Relaxed structures from a DFT study of the reaction O-Zr(C5H5)(NMe2)2* + H → O-Zr(C5H5)(NMe2)(NMeCH2)* + H2 (hydrogen abstraction by a radical; following O-H* + ZrCp(NMe2)3 → O-Zr(C5H5)(NMe2)2* + HNMe2; the grafted Zr is bonded to one O of the surface) on α-cristobalite SiO2(101) with 4.9 single silanols per nm²

They can include metastable forms, forms that only their symmetry keeps from distorting, and reference structures, such as a clean host or a free molecule. Many lattices were held, and may come from another functional. Learned potentials proposed many of the starting structures, and made any amorphous part.

A slab (9 C, 33 H, 2 N, 64 O, 32 Si and 1 Zr atoms, net moment 1 μB), relaxed in r2SCAN+rVV10 with the first 40 atoms held:
141
Lattice="12.8567 0 0 -2.0524 12.6918 0 0 0 27.5" pbc="T T F"
H 7.08 2.814 6
H 3.353 5.987 6
H -0.375 9.16 6
H 8.755 12.333 6
H 1.73 0.184 6.474
H 10.859 3.357 6.474
H 7.132 6.53 6.474
H 3.405 9.703 6.474
O 5.86 1.102 7.332
O 2.133 4.275 7.332
O 11.262 7.448 7.332
O 7.535 10.621 7.332
Si 6.589 2.542 7.355
Si 2.862 5.715 7.355
Si -0.866 8.888 7.355
Si 8.264 12.061 7.355
Si 2.254 0.294 7.843
O 9.266 0.518 7.774
Si 11.383 3.467 7.843
O 5.539 3.691 7.774
Si 7.656 6.64 7.843
O 1.812 6.864 7.774
Si 3.929 9.813 7.843
O 10.942 10.037 7.774
O 0 2.816 7.898
O 9.129 5.989 7.898
O 5.402 9.162 7.898
O 1.675 12.335 7.898
Si 5.232 0.017 8.345
O 2.383 1.84 8.29
Si 1.505 3.19 8.345
O 11.512 5.013 8.29
Si 10.634 6.363 8.345
O 7.785 8.186 8.29
Si 6.907 9.536 8.345
O 4.058 11.358 8.29
O 7.806 2.577 8.414
O 4.078 5.75 8.414
O 0.351 8.923 8.414
O 9.48 12.096 8.414
Si 9.109 1.721 8.852
O 10.409 2.679 8.866
Si 5.376 4.891 8.861
O 6.681 5.846 8.866
Si 1.649 8.064 8.854
O 2.954 9.018 8.867
Si 10.777 11.238 8.85
O -0.773 12.19 8.867
O 5.225 0.627 9.847
O 1.534 3.869 9.801
O 10.663 7.005 9.824
O 6.952 10.171 9.823
O 10.539 10.667 10.342
O 8.94 1.151 10.354
O 5.184 4.333 10.37
O 1.444 7.486 10.35
O 0.136 2.142 11.183
Si 0.875 3.587 11.236
O 9.184 5.349 11.226
O 5.477 8.503 11.221
Si 4.6 0.394 11.323
Si 9.988 6.756 11.261
Si 6.267 9.92 11.254
O 1.751 11.676 11.329
O -0.187 4.756 11.582
O 8.979 7.97 11.599
O 5.254 11.136 11.562
O 3.601 1.609 11.693
Si 9.422 1.375 11.886
Si 5.65 4.53 11.913
Si 1.913 7.682 11.888
Si 11.054 10.856 11.864
O -0.345 10.198 12.037
O 10.903 0.789 12.144
O 3.395 7.081 12.116
O 7.129 3.929 12.153
Si 12.462 1.137 12.347
O 9.515 2.942 12.266
O 2.043 3.643 12.341
O 5.77 6.099 12.3
O 2.023 9.234 12.303
O -1.659 12.42 12.258
O 5.795 0.402 12.419
Si 8.675 4.315 12.375
O 11.143 6.754 12.396
Si 4.934 7.477 12.361
O 7.414 9.936 12.395
Si 1.177 10.613 12.419
Si -0.398 5.874 12.737
Si 5.08 12.241 12.738
O 8.379 0.577 12.826
Si 3.324 2.759 12.808
O 0.878 6.865 12.833
Si 8.742 9.084 12.752
O 10.004 10.096 12.843
O 4.616 3.743 12.88
O -0.125 1.865 13.785
O 8.912 5.015 13.833
O 5.12 8.211 13.814
O 1.306 11.218 13.893
H 0.816 1.955 14.031
H 4.869 10.512 14.113
O 2.826 2.155 14.214
H -0.425 4.228 14.25
H 9.824 4.977 14.157
O -0.74 5.136 14.151
H 6.02 8.199 14.171
O 8.408 8.353 14.17
O 4.945 11.475 14.165
H 8.723 7.447 14.279
H 3.273 1.515 14.881
H 10.737 11.666 14.912
H -0.667 12.664 14.949
H 3.132 8.9 15.255
H 5.744 0.5 15.368
C -1.389 12.129 15.584
H 5.314 2.172 15.767
Zr 1.295 11.372 15.888
C 5.224 1.126 16.099
H 0.157 0.187 16.201
N 3.821 0.732 16.211
C 2.803 9.403 16.156
H 4.359 10.977 16.444
N -0.711 11.126 16.406
H 0.918 8.33 16.671
C 3.458 10.49 16.789
C 1.643 9.097 16.907
H 3.191 2.597 16.989
H 10.243 10.413 16.988
H 5.752 1.037 17.061
C -1.538 10.316 17.096
C 3.151 1.526 17.236
H 2.1 1.239 17.32
H -1.123 9.536 17.717
C 2.707 10.849 17.934
C 1.586 9.995 18.005
H 3.619 1.394 18.223
H 2.939 11.654 18.618
H 0.812 10.036 18.759
H -1.221 12.188 19.064
H 0.951 0.041 19.56

A slab (9 C, 31 H, 2 N, 64 O, 32 Si and 1 Zr atoms, net moment 1 μB), relaxed in r2SCAN+rVV10 with the first 40 atoms held:
139
Lattice="12.8567 0 0 -2.0524 12.6918 0 0 0 27.5" pbc="T T F"
H 7.08 2.814 6
H 3.353 5.987 6
H -0.375 9.16 6
H 8.755 12.333 6
H 1.73 0.184 6.474
H 10.859 3.357 6.474
H 7.132 6.53 6.474
H 3.405 9.703 6.474
O 5.86 1.102 7.332
O 2.133 4.275 7.332
O 11.262 7.448 7.332
O 7.535 10.621 7.332
Si 6.589 2.542 7.355
Si 2.862 5.715 7.355
Si -0.866 8.888 7.355
Si 8.264 12.061 7.355
Si 2.254 0.294 7.843
O 9.266 0.518 7.774
Si 11.383 3.467 7.843
O 5.539 3.691 7.774
Si 7.656 6.64 7.843
O 1.812 6.864 7.774
Si 3.929 9.813 7.843
O 10.942 10.037 7.774
O 0 2.816 7.898
O 9.129 5.989 7.898
O 5.402 9.162 7.898
O 1.675 12.335 7.898
Si 5.232 0.017 8.345
O 2.383 1.84 8.29
Si 1.505 3.19 8.345
O 11.512 5.013 8.29
Si 10.634 6.363 8.345
O 7.785 8.186 8.29
Si 6.907 9.536 8.345
O 4.058 11.358 8.29
O 7.806 2.577 8.414
O 4.078 5.75 8.414
O 0.351 8.923 8.414
O 9.48 12.096 8.414
Si 9.109 1.721 8.852
O 10.408 2.678 8.865
Si 5.376 4.891 8.86
O 6.681 5.845 8.866
Si 1.649 8.064 8.853
O 2.954 9.017 8.867
Si 10.776 11.238 8.851
O -0.773 12.189 8.867
O 5.228 0.632 9.845
O 1.539 3.874 9.798
O 10.669 7.003 9.824
O 6.951 10.166 9.827
O 1.443 7.478 10.347
O 10.537 10.669 10.344
O 8.936 1.155 10.355
O 5.182 4.331 10.369
O 0.141 2.139 11.163
Si 0.881 3.582 11.231
O 9.191 5.341 11.22
O 5.484 8.491 11.221
Si 4.606 0.386 11.32
Si 9.996 6.748 11.261
Si 6.275 9.908 11.261
O 1.763 11.664 11.305
O -0.182 4.75 11.581
O 8.986 7.96 11.601
O 5.262 11.12 11.584
O 3.601 1.59 11.707
Si 9.424 1.373 11.885
Si 5.652 4.521 11.911
Si 1.915 7.673 11.883
Si 11.058 10.86 11.864
O -0.342 10.196 12.025
O 10.907 0.788 12.129
O 7.133 3.922 12.143
O 3.397 7.071 12.107
Si 12.466 1.14 12.333
O 9.519 2.939 12.274
O 2.051 3.636 12.334
O 5.772 6.088 12.304
O 2.027 9.227 12.291
O -1.655 12.423 12.252
O 5.801 0.391 12.417
Si 8.677 4.311 12.37
O 11.148 6.745 12.398
Si 4.935 7.466 12.358
O 7.422 9.914 12.404
Si 1.183 10.607 12.396
Si -0.392 5.865 12.738
Si 5.086 12.236 12.75
O 8.385 0.572 12.827
Si 3.326 2.75 12.812
O 0.882 6.86 12.833
Si 8.758 9.073 12.755
O 10.013 10.094 12.846
O 4.622 3.73 12.878
O -0.126 1.889 13.76
O 8.905 5.023 13.825
O 5.111 8.199 13.813
O 1.319 11.217 13.866
H 0.815 1.949 14.018
H 4.868 10.528 14.149
O 2.822 2.169 14.226
H -0.424 4.213 14.244
H 9.813 4.973 14.161
O -0.728 5.127 14.153
H 8.714 7.406 14.243
H 6.006 8.185 14.182
O 8.466 8.338 14.181
O 4.946 11.49 14.188
H 3.236 1.506 14.88
H 10.543 11.989 15.047
H 3.159 8.98 15.126
H 5.666 0.497 15.376
H 1.158 0.402 15.559
C -1.398 12.133 15.614
H 10.596 9.68 15.731
Zr 1.191 11.344 15.844
H 5.235 2.145 15.863
C 2.766 9.404 16.041
C 5.15 1.083 16.141
N 3.749 0.68 16.24
N -0.835 11.121 16.322
H 0.922 8.202 16.379
H 4.239 11.007 16.526
C 11.134 10.009 16.629
C 1.586 8.993 16.705
C 3.342 10.463 16.787
H -1.16 9.166 17.027
H 5.683 0.947 17.094
H 3.052 2.509 17.053
C 3.076 1.435 17.292
H 2.044 1.098 17.421
H 10.388 10.315 17.372
C 1.432 9.799 17.86
C 2.517 10.704 17.912
H 3.591 1.325 18.259
H 0.616 9.751 18.568
H 2.678 11.463 18.666

A slab (9 C, 31 H, 2 N, 64 O, 32 Si and 1 Zr atoms, net moment 1 μB), relaxed in r2SCAN+rVV10 with the first 40 atoms held:
139
Lattice="12.8567 0 0 -2.0524 12.6918 0 0 0 27.5" pbc="T T F"
H 7.08 2.814 6
H 3.353 5.987 6
H -0.375 9.16 6
H 8.755 12.333 6
H 1.73 0.184 6.474
H 10.859 3.357 6.474
H 7.132 6.53 6.474
H 3.405 9.703 6.474
O 5.86 1.102 7.332
O 2.133 4.275 7.332
O 11.262 7.448 7.332
O 7.535 10.621 7.332
Si 6.589 2.542 7.355
Si 2.862 5.715 7.355
Si -0.866 8.888 7.355
Si 8.264 12.061 7.355
Si 2.254 0.294 7.843
O 9.266 0.518 7.774
Si 11.383 3.467 7.843
O 5.539 3.691 7.774
Si 7.656 6.64 7.843
O 1.812 6.864 7.774
Si 3.929 9.813 7.843
O 10.942 10.037 7.774
O 0 2.816 7.898
O 9.129 5.989 7.898
O 5.402 9.162 7.898
O 1.675 12.335 7.898
Si 5.232 0.017 8.345
O 2.383 1.84 8.29
Si 1.505 3.19 8.345
O 11.512 5.013 8.29
Si 10.634 6.363 8.345
O 7.785 8.186 8.29
Si 6.907 9.536 8.345
O 4.058 11.358 8.29
O 7.806 2.577 8.414
O 4.078 5.75 8.414
O 0.351 8.923 8.414
O 9.48 12.096 8.414
Si 9.108 1.72 8.854
O 10.409 2.677 8.866
Si 5.378 4.893 8.855
O 6.681 5.847 8.866
Si 1.651 8.067 8.855
O 2.955 9.02 8.865
Si 10.777 11.238 8.853
O -0.775 12.191 8.867
O 5.263 0.623 9.84
O 1.519 3.835 9.822
O 10.658 7.008 9.821
O 6.919 10.178 9.824
O 10.548 10.667 10.346
O 8.93 1.155 10.357
O 5.185 4.329 10.36
O 1.458 7.502 10.356
O 0.08 2.146 11.235
O 9.163 5.349 11.209
Si 9.959 6.761 11.247
O 5.433 8.531 11.235
Si 4.588 0.398 11.287
Si 0.84 3.578 11.257
Si 6.232 9.944 11.26
O 1.706 11.703 11.297
O 3.595 1.648 11.565
O -0.199 4.77 11.592
O 8.939 7.968 11.569
O 5.226 11.16 11.594
Si 9.384 1.383 11.897
Si 5.641 4.55 11.9
Si 1.9 7.725 11.901
Si 11.037 10.851 11.88
O -0.357 10.218 12.081
O 10.853 0.776 12.175
O 7.112 3.945 12.166
O 3.37 7.109 12.168
O 9.498 2.952 12.265
O 5.748 6.118 12.275
O 2.01 9.282 12.297
O -1.698 12.414 12.278
O 5.734 0.413 12.432
Si 12.411 1.12 12.385
O 2.002 3.614 12.384
Si 8.662 4.327 12.372
O 11.105 6.766 12.39
Si 4.916 7.498 12.38
O 7.391 9.945 12.39
Si 1.164 10.664 12.434
Si 3.33 2.75 12.718
Si -0.426 5.903 12.731
Si 8.709 9.075 12.732
O 8.317 0.616 12.834
O 4.586 3.762 12.846
O 0.839 6.902 12.811
O 9.98 10.07 12.831
Si 5.03 12.264 12.772
O -0.178 1.813 13.841
O 8.906 5.044 13.82
O 5.147 8.199 13.84
O 1.329 11.326 13.882
H 0.754 1.828 14.111
O 2.967 1.98 14.113
H 9.817 5.004 14.149
H 6.07 8.239 14.136
O 8.371 8.326 14.141
H 3.323 1.085 14.204
O -0.769 5.186 14.156
H 8.668 7.411 14.235
H 4.758 10.578 14.206
O 4.898 11.534 14.214
H -0.411 4.301 14.303
H 2.47 7.361 15.015
H 0.851 8.309 15.03
H 10.481 10.831 15.3
H -1.126 12.073 15.275
C 1.856 8.162 15.417
H 5.112 0.898 15.524
Zr 1.376 10.873 15.882
C -1.555 11.266 15.887
N -0.551 10.27 16.209
H 4.288 8.191 16.262
N 2.383 9.085 16.271
C 4.684 0.349 16.352
H 10.939 8.683 16.444
H 2.62 1.187 16.529
H 10.866 11.728 16.789
C 3.373 0.495 16.88
H 4.309 11.713 16.928
C 3.584 8.649 16.967
C -1.096 9.179 16.985
C 3.298 12.051 17.105
H -0.326 8.432 17.192
H 4.074 9.488 17.457
H 3.329 7.899 17.725
H -1.508 9.527 17.948
C 1.186 12.291 17.969
C 2.403 11.586 18.103
H 0.3 12.156 18.574
H 2.606 10.815 18.834

A slab (9 C, 31 H, 2 N, 64 O, 32 Si and 1 Zr atoms, net moment 1 μB), relaxed in r2SCAN+rVV10 with the first 40 atoms held:
139
Lattice="12.8567 0 0 -2.0524 12.6918 0 0 0 27.5" pbc="T T F"
H 7.08 2.814 6
H 3.353 5.987 6
H -0.375 9.16 6
H 8.755 12.333 6
H 1.73 0.184 6.474
H 10.859 3.357 6.474
H 7.132 6.53 6.474
H 3.405 9.703 6.474
O 5.86 1.102 7.332
O 2.133 4.275 7.332
O 11.262 7.448 7.332
O 7.535 10.621 7.332
Si 6.589 2.542 7.355
Si 2.862 5.715 7.355
Si -0.866 8.888 7.355
Si 8.264 12.061 7.355
Si 2.254 0.294 7.843
O 9.266 0.518 7.774
Si 11.383 3.467 7.843
O 5.539 3.691 7.774
Si 7.656 6.64 7.843
O 1.812 6.864 7.774
Si 3.929 9.813 7.843
O 10.942 10.037 7.774
O 0 2.816 7.898
O 9.129 5.989 7.898
O 5.402 9.162 7.898
O 1.675 12.335 7.898
Si 5.232 0.017 8.345
O 2.383 1.84 8.29
Si 1.505 3.19 8.345
O 11.512 5.013 8.29
Si 10.634 6.363 8.345
O 7.785 8.186 8.29
Si 6.907 9.536 8.345
O 4.058 11.358 8.29
O 7.806 2.577 8.414
O 4.078 5.75 8.414
O 0.351 8.923 8.414
O 9.48 12.096 8.414
Si 9.101 1.721 8.846
O 10.41 2.669 8.869
Si 5.378 4.892 8.854
O 6.682 5.847 8.865
Si 1.652 8.066 8.851
O 2.955 9.019 8.866
Si 10.777 11.238 8.856
O -0.775 12.192 8.867
O 5.226 0.63 9.846
O 1.547 3.823 9.824
O 10.682 6.986 9.836
O 6.976 10.18 9.816
O 8.843 1.16 10.336
O 1.465 7.484 10.348
O 5.186 4.329 10.356
O 10.565 10.671 10.355
O 9.261 5.276 11.228
O 5.527 8.479 11.187
Si 6.302 9.901 11.246
Si 4.62 0.4 11.331
O 0.153 2.143 11.291
Si 0.931 3.564 11.286
Si 10.033 6.699 11.279
O 1.757 11.692 11.338
O -0.12 4.756 11.612
O 9.007 7.891 11.641
O 5.272 11.097 11.567
O 3.641 1.619 11.729
Si 9.414 1.308 11.84
O 10.887 0.663 11.9
Si 5.701 4.521 11.881
Si 1.977 7.702 11.868
Si 11.075 10.838 11.884
O 7.174 3.881 12.067
O 3.451 7.079 12.089
O -0.314 10.201 12.058
Si 12.386 1.078 12.344
O 9.56 2.862 12.287
O 5.848 6.089 12.266
Si 4.996 7.458 12.333
O 2.08 9.253 12.271
O -1.681 12.392 12.328
O 5.829 0.385 12.413
O 2.095 3.63 12.394
Si 8.714 4.238 12.352
O 11.182 6.685 12.425
O 7.454 9.9 12.381
Si 1.212 10.619 12.43
Si -0.307 5.888 12.75
Si 5.095 12.203 12.74
O 8.413 0.516 12.829
O 0.948 6.9 12.836
Si 8.769 9.039 12.76
O 10.041 10.035 12.846
Si 3.398 2.768 12.858
O 4.678 3.772 12.87
O 12.421 1.687 13.849
O 8.887 4.94 13.82
O 5.177 8.191 13.787
O 1.366 11.196 13.911
H 12.361 2.642 13.958
H 6.079 8.188 14.143
H 4.868 10.467 14.099
O -0.527 5.156 14.2
O 8.415 8.336 14.189
O 4.939 11.429 14.162
O 3.04 2.224 14.31
H 9.722 4.776 14.272
H 8.728 7.431 14.308
H 0.238 5.124 14.781
H 3.486 1.552 14.915
H 1.548 0.116 14.99
H 10.889 11.823 14.964
H 3.078 8.789 15.274
H 5.97 0.441 15.477
C -1.232 12.286 15.628
H 5.547 2.123 15.843
Zr 1.414 11.388 15.91
H 0.323 0.364 16.227
C 5.442 1.082 16.186
C 2.799 9.32 16.176
N 4.035 0.703 16.277
H 4.463 10.79 16.422
N -0.588 11.282 16.482
H 0.85 8.389 16.739
C 3.537 10.368 16.785
H 3.399 2.575 17.036
C 1.635 9.103 16.952
H 5.948 1.002 17.161
C -1.44 10.565 17.237
H 10.347 10.731 17.16
C 3.357 1.505 17.289
H 2.304 1.221 17.366
H -1.06 9.786 17.881
C 2.836 10.787 17.939
C 1.66 10.014 18.04
H 3.818 1.379 18.281
H 3.134 11.583 18.609
H 0.904 10.117 18.805

A slab (9 C, 31 H, 2 N, 64 O, 32 Si and 1 Zr atoms, net moment 1 μB), relaxed in r2SCAN+rVV10 with the first 40 atoms held:
139
Lattice="12.8567 0 0 -2.0524 12.6918 0 0 0 27.5" pbc="T T F"
H 7.08 2.814 6
H 3.353 5.987 6
H -0.375 9.16 6
H 8.755 12.333 6
H 1.73 0.184 6.474
H 10.859 3.357 6.474
H 7.132 6.53 6.474
H 3.405 9.703 6.474
O 5.86 1.102 7.332
O 2.133 4.275 7.332
O 11.262 7.448 7.332
O 7.535 10.621 7.332
Si 6.589 2.542 7.355
Si 2.862 5.715 7.355
Si -0.866 8.888 7.355
Si 8.264 12.061 7.355
Si 2.254 0.294 7.843
O 9.266 0.518 7.774
Si 11.383 3.467 7.843
O 5.539 3.691 7.774
Si 7.656 6.64 7.843
O 1.812 6.864 7.774
Si 3.929 9.813 7.843
O 10.942 10.037 7.774
O 0 2.816 7.898
O 9.129 5.989 7.898
O 5.402 9.162 7.898
O 1.675 12.335 7.898
Si 5.232 0.017 8.345
O 2.383 1.84 8.29
Si 1.505 3.19 8.345
O 11.512 5.013 8.29
Si 10.634 6.363 8.345
O 7.785 8.186 8.29
Si 6.907 9.536 8.345
O 4.058 11.358 8.29
O 7.806 2.577 8.414
O 4.078 5.75 8.414
O 0.351 8.923 8.414
O 9.48 12.096 8.414
Si 9.109 1.721 8.851
O 10.409 2.679 8.866
Si 5.376 4.891 8.861
O 6.681 5.846 8.867
Si 1.649 8.064 8.853
O 2.954 9.018 8.868
Si 10.777 11.238 8.851
O -0.773 12.189 8.867
O 5.228 0.631 9.845
O 1.534 3.874 9.797
O 10.666 7.005 9.824
O 6.951 10.164 9.827
O 1.44 7.482 10.348
O 10.536 10.668 10.342
O 8.938 1.156 10.355
O 5.183 4.333 10.371
O 0.139 2.143 11.175
Si 0.877 3.587 11.233
O 9.185 5.345 11.219
O 5.477 8.496 11.227
Si 4.604 0.389 11.32
Si 9.988 6.753 11.259
Si 6.271 9.912 11.26
O 1.759 11.668 11.309
O -0.187 4.754 11.581
O 8.978 7.964 11.598
O 5.26 11.129 11.573
O 3.599 1.596 11.7
Si 9.423 1.378 11.886
Si 5.647 4.524 11.915
Si 1.911 7.676 11.884
Si 11.053 10.857 11.864
O -0.344 10.2 12.027
O 10.905 0.793 12.137
O 3.391 7.072 12.11
O 7.129 3.927 12.151
O -1.657 12.424 12.249
Si 12.463 1.141 12.342
O 9.517 2.945 12.272
O 2.05 3.646 12.331
O 5.766 6.092 12.308
O 2.024 9.229 12.297
O 5.796 0.392 12.419
Si 8.674 4.316 12.37
O 11.14 6.749 12.397
Si 4.928 7.47 12.362
O 7.415 9.92 12.404
Si 1.181 10.609 12.398
Si -0.399 5.87 12.736
Si 5.086 12.24 12.744
O 8.381 0.581 12.826
Si 3.32 2.752 12.809
O 0.875 6.864 12.833
Si 8.751 9.077 12.754
O 10.006 10.093 12.842
O 4.618 3.731 12.88
O -0.124 1.877 13.775
O 8.908 5.027 13.825
O 5.099 8.203 13.818
O 1.318 11.228 13.867
H 0.816 1.948 14.037
H 4.842 10.526 14.128
O 2.808 2.161 14.213
H -0.429 4.22 14.242
H 9.82 4.986 14.151
O -0.737 5.132 14.152
H 8.701 7.403 14.233
H 5.997 8.205 14.179
O 8.449 8.334 14.175
O 4.965 11.484 14.178
H -0.99 12.401 14.579
H 3.212 1.496 14.881
H 3.013 8.896 15.156
H 5.641 0.455 15.398
C -1.337 12.091 15.562
Zr 1.097 11.363 15.836
H 5.237 2.115 15.865
H 10.719 12.664 16.026
C 5.122 1.057 16.148
C 2.664 9.377 16.061
N -0.926 10.891 16.061
N 3.71 0.691 16.217
H 10.187 9.764 16.322
H 4.191 10.968 16.397
H 0.789 8.268 16.517
C 3.289 10.465 16.718
C 1.495 9.045 16.782
C 11.02 10.16 16.915
H 3.064 2.547 17.005
H 5.632 0.916 17.114
C 3.027 1.473 17.24
H 1.972 1.186 17.301
H -1.322 9.323 17.39
H 10.599 10.805 17.7
C 1.398 9.924 17.891
C 2.508 10.799 17.851
H 3.485 1.335 18.232
H 0.612 9.929 18.634
H 2.718 11.595 18.553

A slab (9 C, 31 H, 2 N, 64 O, 32 Si and 1 Zr atoms, net moment 1 μB), relaxed in r2SCAN+rVV10 with the first 40 atoms held:
139
Lattice="12.8567 0 0 -2.0524 12.6918 0 0 0 27.5" pbc="T T F"
H 7.08 2.814 6
H 3.353 5.987 6
H -0.375 9.16 6
H 8.755 12.333 6
H 1.73 0.184 6.474
H 10.859 3.357 6.474
H 7.132 6.53 6.474
H 3.405 9.703 6.474
O 5.86 1.102 7.332
O 2.133 4.275 7.332
O 11.262 7.448 7.332
O 7.535 10.621 7.332
Si 6.589 2.542 7.355
Si 2.862 5.715 7.355
Si -0.866 8.888 7.355
Si 8.264 12.061 7.355
Si 2.254 0.294 7.843
O 9.266 0.518 7.774
Si 11.383 3.467 7.843
O 5.539 3.691 7.774
Si 7.656 6.64 7.843
O 1.812 6.864 7.774
Si 3.929 9.813 7.843
O 10.942 10.037 7.774
O 0 2.816 7.898
O 9.129 5.989 7.898
O 5.402 9.162 7.898
O 1.675 12.335 7.898
Si 5.232 0.017 8.345
O 2.383 1.84 8.29
Si 1.505 3.19 8.345
O 11.512 5.013 8.29
Si 10.634 6.363 8.345
O 7.785 8.186 8.29
Si 6.907 9.536 8.345
O 4.058 11.358 8.29
O 7.806 2.577 8.414
O 4.078 5.75 8.414
O 0.351 8.923 8.414
O 9.48 12.096 8.414
Si 10.777 11.239 8.849
Si 9.109 1.721 8.852
O 10.409 2.678 8.866
Si 5.376 4.891 8.861
O 6.681 5.846 8.866
Si 1.65 8.065 8.854
O 2.955 9.018 8.868
O -0.773 12.189 8.868
O 5.226 0.629 9.846
O 1.536 3.87 9.8
O 10.663 7.004 9.825
O 6.954 10.169 9.823
O 1.446 7.486 10.35
O 10.537 10.667 10.341
O 8.939 1.151 10.354
O 5.183 4.333 10.37
O 0.138 2.143 11.18
Si 0.878 3.587 11.235
O 9.186 5.349 11.23
O 5.482 8.499 11.221
Si 4.602 0.392 11.321
Si 9.99 6.755 11.264
Si 6.271 9.917 11.255
O 1.754 11.674 11.32
O -0.184 4.757 11.581
O 8.983 7.97 11.605
O 5.256 11.132 11.563
O 3.601 1.604 11.697
Si 9.422 1.374 11.885
Si 5.651 4.528 11.913
Si 1.916 7.683 11.887
Si 11.056 10.857 11.861
O -0.344 10.198 12.029
O 10.904 0.787 12.14
O 3.397 7.082 12.115
O 7.13 3.927 12.151
Si 12.463 1.137 12.342
O 9.517 2.94 12.268
O 2.046 3.642 12.34
O 5.77 6.096 12.303
O 2.025 9.235 12.3
O -1.656 12.421 12.253
O 5.797 0.398 12.419
Si 8.675 4.313 12.376
O 11.146 6.753 12.398
Si 4.937 7.476 12.361
O 7.417 9.935 12.397
Si 1.178 10.614 12.411
Si -0.394 5.874 12.737
Si 5.083 12.238 12.738
O 8.381 0.574 12.825
Si 3.325 2.757 12.81
O 0.88 6.866 12.833
Si 8.746 9.086 12.755
O 10.007 10.099 12.844
O 4.618 3.74 12.879
O -0.126 1.866 13.781
O 8.909 5.01 13.836
O 5.123 8.211 13.814
O 1.306 11.224 13.882
H 0.816 1.955 14.028
H 4.872 10.51 14.116
O 2.826 2.159 14.218
H -0.42 4.225 14.247
H 9.82 4.97 14.163
O -0.732 5.135 14.152
H 6.023 8.2 14.17
O 8.415 8.361 14.177
O 4.948 11.473 14.167
H 8.736 7.458 14.292
H 3.269 1.518 14.886
H 10.747 11.678 14.896
H -0.654 12.67 14.931
H 3.128 8.893 15.243
H 5.738 0.505 15.36
C -1.382 12.145 15.567
H 5.304 2.175 15.762
Zr 1.292 11.368 15.879
C 5.219 1.129 16.093
C 2.795 9.393 16.145
H 0.163 0.211 16.174
N 3.818 0.728 16.213
H 4.353 10.964 16.444
N -0.714 11.147 16.404
H 0.905 8.322 16.65
C 3.45 10.477 16.784
C 1.631 9.087 16.891
H 3.178 2.582 17.014
H 10.233 10.467 16.997
H 5.752 1.041 17.052
C -1.55 10.358 17.104
C 3.154 1.508 17.252
H 2.107 1.209 17.35
H -1.145 9.573 17.727
C 2.697 10.832 17.928
C 1.573 9.98 17.993
H 3.639 1.376 18.231
H 2.929 11.634 18.617
H 0.796 10.018 18.743
